Relaxed point defects in InGaSnO5 (P2/m)

Each is one defect in a periodic cell, named by the atoms that it adds and removes. Nearby atoms may have rearranged, and its site needn't be the most stable one. Unless it was free, the lattice is the bulk crystal's, which may come from another functional.

Sn in place of one Ga atom (Ga11In12O60Sn13, charge +1), loosely relaxed in r2SCAN:
96
Lattice="0 -9.6495 0 -10.9106 0 0.0083 1.8767 0 -11.695" pbc="T T T"
O -6.961 -0.002 -11.501
O -6.991 -6.432 -11.44
O -6.991 -3.222 -11.44
In -5.857 -8.037 -10.774
In -5.828 -4.827 -10.799
In -5.858 -1.617 -10.773
O -2.291 -8.042 -10.704
O -2.303 -4.826 -10.706
O -2.291 -1.611 -10.704
O -9.114 -8.049 -10.396
O -9.13 -4.826 -10.389
O -9.113 -1.604 -10.395
O -4.628 -6.443 -9.91
Ga -2.749 -6.432 -9.92
O -4.629 -3.21 -9.91
Ga -2.75 -3.22 -9.92
O -4.631 -0.002 -9.92
Ga -2.75 -0.002 -9.927
O -6.747 -8.049 -8.688
O -6.74 -4.827 -8.697
O -6.747 -1.606 -8.687
Ga -8.612 -8.044 -8.624
Ga -8.6 -4.827 -8.628
Ga -8.612 -1.611 -8.623
O -2.011 -6.432 -8.218
O -2.011 -3.221 -8.218
O -2.02 -0.002 -8.226
O -9.162 -6.433 -7.825
In -5.496 -6.434 -7.834
O -9.163 -3.221 -7.824
In -5.495 -3.22 -7.833
O -9.168 -0.002 -7.823
In -5.493 -0.002 -7.828
O -4.26 -4.827 -7.353
O -4.276 -8.044 -7.291
O -4.276 -1.609 -7.292
Sn -2.304 -8.038 -6.913
Sn -2.316 -4.826 -6.888
Sn -2.304 -1.615 -6.912
O -0.278 -8.041 -6.441
O -0.286 -4.827 -6.431
O -0.278 -1.613 -6.441
O -6.544 -6.427 -6.001
O -6.543 -3.227 -5.999
O -6.549 -0.002 -5.995
Sn 0.899 -6.431 -5.904
Sn 0.898 -3.223 -5.904
Sn 0.896 -0.002 -5.903
O -2.525 -6.445 -5.617
O -2.525 -3.207 -5.617
O -2.485 -0.001 -5.638
O -8.833 -8.038 -5.366
O -8.821 -4.827 -5.355
O -8.833 -1.617 -5.366
Sn -6.845 -8.025 -4.788
Sn -6.845 -1.627 -4.788
Sn -6.83 -4.828 -4.741
O -4.913 -4.826 -4.088
O 0.1 -6.431 -3.961
O 0.1 -3.224 -3.961
O 0.095 -0.002 -3.959
O -4.997 -8.119 -3.915
O -4.998 -1.532 -3.914
In -3.594 -6.446 -3.813
In -3.595 -3.205 -3.813
In -3.5 -0.002 -3.839
O -7.363 -0.002 -3.499
O -7.163 -6.437 -3.426
O -7.161 -3.216 -3.427
Ga -0.419 -8.036 -3.143
Ga -0.442 -4.827 -3.138
Ga -0.419 -1.618 -3.143
O -2.28 -8.035 -3.009
O -2.296 -4.826 -3.009
O -2.28 -1.618 -3.009
Sn -6.184 -0.003 -1.92
Ga -6.209 -6.395 -1.824
Ga -6.21 -3.261 -1.823
O -4.335 -6.443 -1.708
O -4.336 -3.211 -1.708
O -4.231 -0.002 -1.669
O 0.213 -8.037 -1.408
O 0.216 -4.827 -1.409
O 0.214 -1.618 -1.408
O -6.645 -7.99 -0.964
O -6.642 -4.828 -0.97
O -6.646 -1.665 -0.964
In -3.057 -8.019 -0.851
In -3.119 -4.827 -0.884
In -3.057 -1.634 -0.851
O -1.906 -6.411 -0.28
O -1.907 -3.242 -0.28
O -1.892 -0.002 -0.303
Sn -10.826 -0.002 -0.054
Sn -10.837 -6.429 -0.044
Sn -10.837 -3.224 -0.044

Sn in place of one Ga atom (Ga11In12O60Sn13, charge -1), loosely relaxed in r2SCAN:
96
Lattice="0 -9.6495 0 -10.9106 0 0.0083 1.8767 0 -11.695" pbc="T T T"
O -7.056 -3.218 -11.363
O -7.071 -9.635 -11.315
O -7.072 -6.449 -11.315
In -5.816 -8.043 -10.805
In -5.859 -4.828 -10.785
In -5.858 -1.608 -10.785
O -2.319 -8.044 -10.723
O -2.321 -4.824 -10.729
O -2.321 -1.615 -10.729
O 1.597 -8.043 -10.414
O -9.225 -4.82 -10.357
O -9.225 -1.616 -10.356
O -4.624 -6.431 -9.929
Ga -2.748 -6.43 -9.919
O -4.635 -3.219 -9.93
Ga -2.759 -3.219 -9.914
O -4.624 -0.007 -9.929
Ga -2.748 -0.007 -9.919
O -6.67 -8.043 -8.688
O -6.728 -4.828 -8.69
O -6.727 -1.609 -8.69
Ga -8.585 -4.769 -8.623
Ga -8.585 -1.667 -8.624
Sn -8.665 -8.043 -8.53
O -1.927 -6.427 -8.259
O -1.927 -3.218 -8.258
O -1.925 -0.009 -8.259
In -5.435 -6.422 -7.816
O -9.149 -3.218 -7.766
In -5.476 -3.219 -7.828
In -5.435 -0.016 -7.816
O -9.213 -6.289 -7.73
O -9.212 -0.147 -7.73
O -4.175 -8.044 -7.435
O -4.182 -4.814 -7.434
O -4.182 -1.625 -7.435
Sn -2.229 -8.043 -6.932
Sn -2.24 -4.821 -6.921
Sn -2.24 -1.615 -6.922
O -0.206 -8.041 -6.445
O -0.253 -4.806 -6.355
O -0.252 -1.626 -6.357
O -6.589 -6.434 -6.052
O -6.587 -0.003 -6.051
O -6.589 -3.217 -6.04
Sn 0.908 -6.413 -5.778
Sn -9.965 -3.217 -5.813
Sn 0.908 -0.022 -5.778
O -2.445 -9.647 -5.658
O -2.446 -6.439 -5.658
O -2.479 -3.217 -5.657
O -8.796 -8.044 -5.307
O -8.809 -4.82 -5.211
O -8.81 -1.617 -5.209
Sn -6.78 -8.043 -4.771
Sn -6.786 -4.826 -4.765
Sn -6.786 -1.609 -4.764
O -4.831 -8.041 -4.277
O -4.837 -4.831 -4.273
O -4.837 -1.602 -4.271
O 0.084 -9.646 -3.865
In -3.554 -6.433 -3.871
O 0.083 -6.437 -3.865
In -3.569 -3.217 -3.868
O 0.094 -3.217 -3.888
In -3.554 -0.001 -3.871
O -7.086 -9.646 -3.439
O -7.086 -6.439 -3.439
O -7.074 -3.218 -3.432
Ga -0.46 -8.042 -3.069
Ga -0.453 -4.813 -3.09
Ga -0.453 -1.621 -3.09
O -2.31 -8.042 -3.001
O -2.307 -4.823 -3.007
O -2.307 -1.612 -3.007
Ga -6.26 -6.43 -1.784
O -4.389 -6.433 -1.77
Ga -6.273 -3.217 -1.767
O -4.398 -3.217 -1.767
Ga -6.26 -0.005 -1.784
O -4.389 -0.001 -1.77
O -10.689 -8.042 -1.352
O 0.216 -4.817 -1.368
O 0.217 -1.618 -1.369
O -6.695 -8.042 -0.985
O -6.707 -4.83 -0.969
O -6.707 -1.604 -0.969
In -3.172 -8.043 -0.908
In -3.174 -4.822 -0.913
In -3.175 -1.614 -0.913
O -1.965 -6.428 -0.363
O -1.963 -3.218 -0.356
O -1.965 -0.008 -0.363
Sn 0.007 -6.416 -0.043
Sn -10.904 -3.218 -0.009
Sn 0.007 -0.019 -0.043

Sn in place of one In atom (Ga12In11O60Sn13, charge +1), relaxed in r2SCAN:
96
Lattice="0 -9.6495 0 -10.9106 0 0.0083 1.8767 0 -11.695" pbc="T T T"
Sn 1.876 -9.648 -11.689
Sn 1.868 -6.431 -11.685
Sn 1.868 -3.217 -11.684
O -7.055 0.001 -11.366
O -7.074 -6.43 -11.343
O -7.075 -3.217 -11.339
In -5.873 -8.035 -10.819
In -5.872 -4.824 -10.79
In -5.872 -1.612 -10.819
O -2.377 -8.047 -10.739
O -2.359 -4.824 -10.725
O -2.378 -1.601 -10.739
O -9.195 -8.044 -10.324
O -9.23 -4.824 -10.327
O -9.197 -1.602 -10.324
Ga -2.77 -9.648 -9.923
O -4.668 -6.45 -9.916
Ga -2.786 -6.434 -9.934
O -4.668 -3.198 -9.916
Ga -2.786 -3.213 -9.933
O -4.674 -9.648 -9.842
O -6.742 -4.824 -8.683
Ga -8.609 -8.05 -8.58
O -6.722 -8.115 -8.642
Ga -8.602 -4.824 -8.594
Ga -8.609 -1.598 -8.58
O -6.722 -1.533 -8.642
O -1.989 -6.454 -8.257
O -1.989 -3.194 -8.257
O -1.969 0.001 -8.252
Sn -5.492 0 -7.851
O -9.141 -9.648 -7.763
O -9.117 -6.437 -7.773
In -5.479 -6.419 -7.83
O -9.116 -3.211 -7.773
In -5.48 -3.227 -7.83
O -4.252 -8.104 -7.416
O -4.195 -4.824 -7.448
O -4.252 -1.544 -7.416
Sn -2.251 -8.044 -6.922
Sn -2.251 -4.823 -6.932
Sn -2.251 -1.603 -6.922
O -0.227 -8.037 -6.405
O -0.228 -4.824 -6.42
O -0.227 -1.61 -6.406
O -6.509 0.001 -6.086
O -6.569 -6.43 -6.04
O -6.569 -3.219 -6.04
Sn 0.934 -9.648 -5.835
Sn -9.961 -6.433 -5.836
Sn -9.961 -3.214 -5.837
O -2.452 -9.648 -5.664
O -2.482 -6.438 -5.677
O -2.482 -3.208 -5.677
O -8.778 -8.049 -5.298
O -8.794 -4.824 -5.282
O -8.778 -1.599 -5.297
Sn -6.762 -8.03 -4.771
Sn -6.769 -4.825 -4.761
Sn -6.762 -1.617 -4.772
O -4.817 -8.041 -4.276
O -4.822 -4.824 -4.264
O -4.818 -1.607 -4.274
O 0.114 -9.648 -3.902
In -3.546 -6.431 -3.853
O 0.113 -6.433 -3.912
In -3.545 -3.217 -3.853
O 0.114 -3.215 -3.912
In -3.541 0.001 -3.856
O -7.062 -9.648 -3.478
O -7.07 -6.432 -3.44
O -7.071 -3.215 -3.441
Ga -0.427 -8.038 -3.088
Ga -0.423 -4.824 -3.091
Ga -0.427 -1.609 -3.088
O -2.284 -8.039 -3.004
O -2.282 -4.824 -3.005
O -2.284 -1.608 -3.003
Ga -6.25 -9.648 -1.799
O -4.377 -9.648 -1.77
Ga -6.251 -6.429 -1.774
O -4.378 -6.432 -1.759
Ga -6.251 -3.219 -1.774
O -4.378 -3.216 -1.759
O 0.179 -8.039 -1.341
O 0.175 -4.824 -1.343
O 0.179 -1.61 -1.341
O -6.698 -8.047 -0.984
O -6.699 -4.824 -0.965
O -6.698 -1.6 -0.984
In -3.16 -8.042 -0.902
In -3.158 -4.824 -0.898
In -3.16 -1.605 -0.902
O -1.977 -9.648 -0.289
O -1.981 -6.436 -0.289
O -1.982 -3.212 -0.288

In in place of one O atom (Ga12In13O59Sn12, charge +1), loosely relaxed in r2SCAN:
96
Lattice="0 -9.6495 0 -10.9106 0 0.0083 1.8767 0 -11.695" pbc="T T T"
Sn 1.867 -6.418 -11.659
Sn 1.869 -3.242 -11.662
Sn -8.932 -0.008 -11.5
O -7.058 -6.461 -11.39
O -7.059 -3.199 -11.393
In -5.93 -8.079 -10.758
In -5.872 -4.827 -10.781
In -5.952 -1.564 -10.764
O -2.357 -8.051 -10.713
O -2.385 -4.824 -10.696
O -2.35 -1.602 -10.709
O -9.248 -7.978 -10.253
O -9.186 -4.829 -10.292
O -9.251 -1.686 -10.252
O -4.677 -6.466 -9.934
Ga -2.799 -6.441 -9.898
O -4.683 -3.18 -9.937
Ga -2.806 -3.208 -9.898
O -4.68 -0.001 -9.926
Ga -2.78 -0.002 -9.898
O -6.755 -8.054 -8.664
O -6.739 -4.828 -8.68
O -6.758 -1.601 -8.662
Ga -8.608 -8.026 -8.523
Ga -8.593 -4.83 -8.541
Ga -8.611 -1.633 -8.521
O -1.953 -6.444 -8.243
O -1.956 -3.21 -8.243
O -1.968 -0.002 -8.235
In -5.473 -6.429 -7.828
In -5.475 -3.223 -7.832
In -5.473 -0.003 -7.81
O -9.121 -6.426 -7.704
O -9.121 -3.235 -7.703
O -9.146 -0.003 -7.75
O -4.184 -4.826 -7.466
O -4.213 -8.043 -7.399
O -4.213 -1.611 -7.396
Sn -2.258 -8.037 -6.91
Sn -2.246 -4.826 -6.916
Sn -2.258 -1.617 -6.91
O -0.226 -8.036 -6.382
O -0.226 -4.827 -6.378
O -0.225 -1.619 -6.384
O -6.581 -6.416 -6.028
O -6.579 -3.241 -6.028
O -6.601 -0.003 -6.037
Sn -9.973 -6.433 -5.785
Sn -9.973 -3.223 -5.784
Sn 0.926 -0.003 -5.842
O -2.461 -6.429 -5.64
O -2.458 -3.224 -5.639
O -2.42 -0.002 -5.64
O -8.804 -8.063 -5.19
O -8.811 -4.828 -5.198
O -8.803 -1.593 -5.194
Sn -6.732 -8.029 -4.788
Sn -6.733 -1.628 -4.788
Sn -6.788 -4.828 -4.721
O -4.8 -8.043 -4.26
O -4.8 -1.613 -4.26
O -4.848 -4.828 -4.202
O 0.081 -6.426 -3.878
O 0.082 -3.228 -3.876
In -3.534 -0.003 -3.861
O 0.065 -0.002 -3.867
In -3.557 -6.427 -3.834
In -3.556 -3.229 -3.833
O -7.068 -6.462 -3.418
O -7.068 -3.194 -3.418
O -6.895 -0.004 -3.427
Ga -0.512 -8.003 -3.077
Ga -0.507 -1.649 -3.073
O -2.33 -8.036 -2.967
O -2.309 -4.829 -2.961
Ga -0.452 -4.828 -3.047
O -2.327 -1.618 -2.968
In -8.902 -9.612 -2.256
O -4.393 -6.475 -1.712
Ga -6.263 -6.446 -1.742
Ga -6.265 -3.209 -1.74
O -4.393 -3.181 -1.713
Ga -6.073 -0.008 -1.715
O -4.264 -0.003 -1.708
O 0.169 -8.011 -1.339
O 0.197 -4.831 -1.321
O 0.184 -1.643 -1.341
O -6.761 -8.089 -0.974
O -6.706 -4.829 -0.961
O -6.758 -1.569 -0.968
In -3.218 -4.828 -0.87
In -3.086 -8.046 -0.827
In -3.089 -1.61 -0.828
O -1.974 -6.4 -0.277
O -1.968 -3.255 -0.294
O -1.864 -0.005 -0.262

In in place of one O atom (Ga12In13O59Sn12, charge +3), relaxed in r2SCAN:
96
Lattice="0 -9.6495 0 -10.9106 0 0.0083 1.8767 0 -11.695" pbc="T T T"
Sn -9.032 -0.001 -11.67
Sn 1.732 -6.429 -11.616
Sn 1.731 -3.223 -11.616
O -7.069 -0.002 -11.408
O -7.206 -6.424 -11.285
O -7.208 -3.227 -11.283
In -5.976 -7.995 -10.825
In -5.924 -4.826 -10.785
O -2.392 -4.826 -10.758
In -5.976 -1.656 -10.825
O -2.23 -8.179 -10.598
O -2.228 -1.472 -10.597
O 1.559 -8.109 -10.264
O 1.57 -4.826 -10.271
O 1.555 -1.541 -10.263
Ga -0.994 -0.002 -10.063
O -4.644 -6.475 -10
O -4.644 -3.177 -10
Ga -2.748 -6.44 -9.933
Ga -2.747 -3.211 -9.933
In -3.732 0 -9.784
O -6.747 -8.074 -8.687
O -6.731 -4.826 -8.691
O -6.748 -1.578 -8.687
Ga -8.599 -4.826 -8.559
Ga -8.616 -8.038 -8.537
Ga -8.617 -1.614 -8.537
O -1.657 -0.001 -8.352
O -1.881 -6.436 -8.294
O -1.881 -3.216 -8.294
In -5.443 -6.448 -7.864
In -5.444 -3.203 -7.864
O -4.088 -8.183 -7.799
O -4.089 -1.468 -7.797
O -9.132 -6.434 -7.739
O -9.132 -3.217 -7.739
O -9.157 -0.001 -7.732
O -4.152 -4.826 -7.58
In -5.655 -0.001 -7.648
Sn -2.194 -8.02 -6.977
Sn -2.229 -4.825 -6.964
Sn -2.194 -1.63 -6.977
O -0.226 -8.042 -6.367
O -0.247 -4.825 -6.358
O -0.226 -1.608 -6.368
O -6.54 -6.471 -6.069
O -6.539 -3.18 -6.069
O -6.703 -0.001 -5.956
Sn -9.974 -6.428 -5.802
Sn -9.974 -3.222 -5.802
Sn -9.961 -0.001 -5.778
O -2.517 -0.001 -5.798
O -2.536 -6.448 -5.735
O -2.535 -3.202 -5.734
O -8.787 -4.825 -5.285
O -8.82 -8.029 -5.212
O -8.82 -1.622 -5.212
Sn -6.766 -4.825 -4.83
Sn -6.808 -8.02 -4.71
Sn -6.808 -1.631 -4.71
O -4.821 -8.055 -4.377
O -4.821 -1.595 -4.375
O -4.828 -4.825 -4.345
In -3.585 -6.43 -3.907
O 0.079 -6.426 -3.871
In -3.584 -3.221 -3.908
O 0.079 -3.224 -3.871
In -3.559 0 -3.938
O 0.072 -0.001 -3.869
O -7.086 -6.406 -3.456
O -7.087 -3.243 -3.455
O -7.086 0 -3.404
Ga -0.46 -8.032 -3.082
Ga -0.473 -4.825 -3.063
Ga -0.459 -1.619 -3.082
O -2.331 -8.06 -3.005
O -2.338 -4.825 -3.011
O -2.331 -1.589 -3.005
Ga -6.324 -6.408 -1.774
O -4.45 -6.417 -1.803
Ga -6.324 -3.242 -1.774
O -4.449 -3.235 -1.804
O -4.412 -0.001 -1.778
Ga -6.31 0 -1.742
O 0.031 -8.054 -1.286
O 0.012 -4.826 -1.273
O 0.032 -1.598 -1.286
In -3.279 -8.013 -0.998
O -6.807 -4.825 -0.968
In -3.279 -1.638 -0.998
O -6.699 -8.026 -0.941
In -3.203 -4.826 -0.93
O -6.697 -1.624 -0.939
O -2.116 -6.477 -0.23
O -2.115 -3.174 -0.233
O -2.088 0 -0.043

In in place of one O atom (Ga12In13O59Sn12, charge +5), loosely relaxed in r2SCAN:
96
Lattice="0 -9.6495 0 -10.9106 0 0.0083 1.8767 0 -11.695" pbc="T T T"
Sn 1.656 -6.386 -11.649
Sn 1.654 -3.255 -11.643
O -7.091 -0.004 -11.255
In -5.811 -8.033 -10.791
In -5.808 -1.623 -10.793
O -7.46 -6.591 -10.689
O -2.352 -4.82 -10.676
O -7.447 -3.074 -10.697
In -5.898 -4.826 -10.642
O -2.161 -8.186 -10.496
O -2.156 -1.45 -10.489
O 1.479 -4.824 -10.268
O 1.394 -8.279 -10.188
O 1.397 -1.412 -10.202
O -4.6 -6.451 -9.99
O -4.597 -3.202 -9.987
O -4.75 -0.005 -10.016
Ga -2.681 -6.449 -9.853
Ga -2.682 -3.19 -9.851
In -0.296 -0.027 -9.878
Ga -3.044 -9.626 -9.513
Ga -8.248 -7.563 -9.031
Ga -8.24 -2.106 -9.031
O -6.58 -8.073 -8.62
Ga -8.559 -4.831 -8.578
O -6.666 -4.828 -8.629
O -6.58 -1.584 -8.622
O -1.571 -0.004 -8.25
O -1.768 -6.442 -8.229
O -1.77 -3.208 -8.228
O -3.883 -8.192 -7.828
In -5.288 -6.463 -7.812
O -9.057 -6.439 -7.819
O -9.057 -3.221 -7.819
In -5.286 -3.197 -7.808
O -3.897 -1.475 -7.802
In -5.449 -0.006 -7.739
O -4.02 -4.832 -7.564
Sn -2.088 -8.005 -6.867
Sn -2.098 -4.827 -6.923
Sn -2.093 -1.648 -6.865
O -0.066 -8.11 -6.389
O -0.104 -4.828 -6.382
O -0.068 -1.545 -6.39
O -6.464 -6.467 -6.088
O -6.465 -3.19 -6.087
O -6.58 -0.004 -6.046
Sn -9.852 -6.445 -5.833
Sn -9.853 -3.211 -5.833
O -2.349 -0.001 -5.683
O -2.384 -6.428 -5.646
O -2.381 -3.227 -5.644
Sn -9.956 -0.003 -5.466
O -8.687 -4.828 -5.327
O -8.728 -8.06 -5.206
O -8.728 -1.596 -5.207
Sn -6.688 -8.037 -4.771
Sn -6.676 -4.828 -4.84
Sn -6.688 -1.619 -4.77
O -4.707 -8.053 -4.44
O -4.739 -4.828 -4.356
O -4.709 -1.603 -4.433
In -3.532 -6.427 -3.856
O 0.142 -6.431 -3.888
In -3.531 -3.229 -3.856
O 0.141 -3.223 -3.889
In -3.51 -0.003 -3.882
O 0.081 -0.002 -3.663
O -7.019 -6.417 -3.498
O -7.021 -3.24 -3.498
O -7.01 -0.002 -3.471
Ga -0.421 -4.826 -3.09
Ga -0.483 -7.958 -3.025
Ga -0.483 -1.694 -3.024
O -2.326 -8.038 -2.922
O -2.283 -4.828 -2.929
O -2.326 -1.616 -2.924
Ga -6.385 -6.394 -1.776
Ga -6.386 -3.261 -1.777
O -4.512 -3.235 -1.751
Ga -6.363 -0.001 -1.762
O -4.475 -0.001 -1.753
O -4.511 -6.421 -1.749
O 0.185 -7.946 -1.273
O 0.15 -4.822 -1.269
O 0.188 -1.701 -1.274
O -6.829 -8.02 -0.999
O -6.823 -1.633 -0.999
In -3.354 -8.042 -0.912
O -7.005 -4.827 -0.933
In -3.29 -4.827 -0.896
In -3.359 -1.612 -0.915
O -2.153 -3.174 -0.255
O -1.982 -0.005 -0.288
O -2.151 -6.478 -0.249
Sn -10.824 -9.648 -0.135

In in place of one O atom (Ga12In13O59Sn12, charge +2, atomic moments summing to 0.8 μB), loosely relaxed in r2SCAN:
96
Lattice="0 -9.6495 0 -10.9106 0 0.0083 1.8767 0 -11.695" pbc="T T T"
Sn -9.014 -0.004 -11.495
O -7.02 -6.48 -11.396
O -7.019 -3.176 -11.396
In -5.856 -4.828 -10.779
In -5.825 -8.034 -10.744
O -2.343 -8.043 -10.697
O -2.302 -4.826 -10.677
In -5.83 -1.619 -10.746
O -2.34 -1.612 -10.696
O -9.218 -7.972 -10.287
O -9.151 -4.827 -10.343
O -9.219 -1.685 -10.286
O -4.637 -6.439 -9.915
Ga -2.756 -6.429 -9.88
O -4.639 -3.213 -9.916
Ga -2.758 -3.225 -9.879
O -4.675 -0.003 -9.947
Ga -2.755 -0.003 -9.901
O -6.741 -8.062 -8.694
O -6.736 -4.828 -8.689
O -6.742 -1.593 -8.693
Ga -8.597 -4.826 -8.578
Ga -8.598 -8.019 -8.542
Ga -8.598 -1.635 -8.542
O -1.956 -6.441 -8.21
O -1.956 -3.213 -8.21
O -1.982 -0.003 -8.222
In -5.475 -6.426 -7.814
In -5.475 -3.228 -7.815
O -9.136 -0.002 -7.773
In -5.488 -0.002 -7.786
O -9.135 -6.422 -7.742
O -9.135 -3.232 -7.741
O -4.229 -8.048 -7.384
O -4.198 -4.827 -7.434
O -4.229 -1.606 -7.384
Sn -2.271 -8.039 -6.901
Sn -2.268 -4.827 -6.88
Sn -2.271 -1.615 -6.9
O -0.246 -8.048 -6.369
O -0.251 -4.827 -6.384
O -0.246 -1.605 -6.368
O -6.565 -6.424 -6.01
O -6.564 -3.233 -6.01
O -6.574 -0.004 -5.981
Sn 0.931 -0.002 -5.863
Sn 0.922 -6.43 -5.831
Sn 0.922 -3.225 -5.829
O -2.502 -6.443 -5.618
O -2.501 -3.21 -5.618
O -2.448 -0.002 -5.626
O -8.817 -4.828 -5.263
O -8.812 -1.603 -5.251
O -8.812 -8.051 -5.25
Sn -6.784 -8.019 -4.768
Sn -6.785 -1.637 -4.767
Sn -6.815 -4.828 -4.722
O -4.884 -4.827 -4.161
O -4.902 -8.072 -4.084
O -4.903 -1.583 -4.082
O 0.079 -6.425 -3.91
O 0.08 -3.229 -3.907
In -3.542 -0.002 -3.855
In -3.589 -6.433 -3.817
In -3.589 -3.221 -3.816
O 0.189 -0.002 -3.808
O -7.135 -6.449 -3.41
O -7.135 -3.207 -3.41
O -7.142 -0.003 -3.371
Ga -0.513 -7.997 -3.114
Ga -0.457 -4.827 -3.076
Ga -0.509 -1.655 -3.108
O -2.328 -8.047 -2.985
O -2.312 -4.828 -2.974
O -2.326 -1.606 -2.986
In -8.937 -9.63 -2.026
Ga -6.264 -6.44 -1.763
Ga -6.265 -3.222 -1.763
Ga -6.063 -0.01 -1.778
O -4.392 -6.458 -1.694
O -4.392 -3.199 -1.694
O -4.265 -0.003 -1.688
O -10.668 -8.033 -1.392
O -10.663 -4.828 -1.355
O -10.66 -1.617 -1.389
O -6.761 -8.099 -1.007
O -6.701 -4.831 -0.957
O -6.757 -1.564 -1.003
In -3.177 -4.827 -0.872
In -3.111 -8.033 -0.836
In -3.112 -1.621 -0.837
O -1.917 -6.42 -0.352
O -1.914 -3.233 -0.36
O -1.904 -0.003 -0.269
Sn -10.873 -6.416 -0.003
Sn -10.872 -3.239 -0.005

In in place of one O atom (Ga12In13O59Sn12, charge +4, atomic moments summing to 0.7 μB), relaxed in r2SCAN:
96
Lattice="0 -9.6495 0 -10.9106 0 0.0083 1.8767 0 -11.695" pbc="T T T"
Sn -9.016 -0.001 -11.682
Sn 1.701 -6.424 -11.61
Sn 1.7 -3.227 -11.61
O -7.034 -0.001 -11.389
O -7.238 -6.398 -11.287
O -7.239 -3.252 -11.287
In -6.015 -7.954 -10.846
In -5.929 -4.826 -10.782
O -2.42 -4.826 -10.77
In -6.015 -1.697 -10.845
O -2.246 -8.203 -10.589
O -2.244 -1.448 -10.588
O 1.555 -8.126 -10.264
O 1.541 -4.826 -10.263
O 1.552 -1.525 -10.263
Ga -0.917 -0.002 -10.075
O -4.652 -6.504 -10.007
O -4.652 -3.148 -10.007
Ga -2.747 -6.442 -9.948
Ga -2.746 -3.209 -9.948
In -3.594 -0.001 -9.612
O -6.735 -8.088 -8.71
O -6.73 -4.826 -8.7
O -6.735 -1.564 -8.71
Ga -8.604 -4.826 -8.563
Ga -8.615 -8.041 -8.535
Ga -8.616 -1.611 -8.535
O -1.606 -0.001 -8.361
O -1.885 -6.446 -8.305
O -1.885 -3.205 -8.304
O -4.074 -8.229 -7.855
In -5.447 -6.447 -7.87
In -5.447 -3.204 -7.87
O -4.074 -1.421 -7.853
O -9.118 -6.438 -7.738
O -9.118 -3.213 -7.738
O -9.141 -0.001 -7.723
O -4.144 -4.826 -7.621
In -5.69 -0.001 -7.615
Sn -2.165 -8.015 -6.97
Sn -2.224 -4.825 -6.977
Sn -2.165 -1.636 -6.97
O -0.212 -8.044 -6.365
O -0.244 -4.825 -6.364
O -0.211 -1.607 -6.365
O -6.53 -6.481 -6.073
O -6.53 -3.171 -6.072
O -6.732 -0.001 -5.938
Sn -9.967 -6.426 -5.797
O -2.554 -6.448 -5.751
Sn -9.967 -3.225 -5.797
O -2.554 -3.202 -5.751
Sn -9.944 -0.001 -5.763
O -2.524 -0.001 -5.819
O -8.779 -4.826 -5.287
O -8.817 -8.023 -5.196
O -8.818 -1.628 -5.195
Sn -6.762 -4.826 -4.833
Sn -6.809 -8.017 -4.693
Sn -6.809 -1.633 -4.693
O -4.817 -8.061 -4.394
O -4.826 -4.825 -4.361
O -4.818 -1.59 -4.392
In -3.591 -6.43 -3.912
O 0.074 -6.424 -3.874
In -3.591 -3.22 -3.912
O 0.074 -3.226 -3.874
In -3.555 0 -3.941
O 0.072 0 -3.866
O -7.084 -6.405 -3.447
O -7.085 -3.245 -3.447
O -7.088 0 -3.388
Ga -0.456 -8.03 -3.082
Ga -0.481 -4.825 -3.067
Ga -0.456 -1.62 -3.082
O -2.33 -8.058 -3.009
O -2.349 -4.825 -3.014
O -2.33 -1.591 -3.009
Ga -6.327 -6.407 -1.766
O -4.457 -6.419 -1.808
Ga -6.327 -3.243 -1.766
O -4.457 -3.232 -1.808
O -4.418 -0.001 -1.784
Ga -6.31 -0.001 -1.732
O 0.041 -8.05 -1.281
O -0.034 -4.826 -1.267
O 0.042 -1.602 -1.281
In -3.29 -8.017 -1.011
O -6.812 -4.825 -0.956
In -3.29 -1.634 -1.011
O -6.688 -8.032 -0.906
In -3.21 -4.825 -0.938
O -6.687 -1.618 -0.905
O -2.148 -6.487 -0.206
O -2.148 -3.164 -0.207
O -2.078 0 -0.069
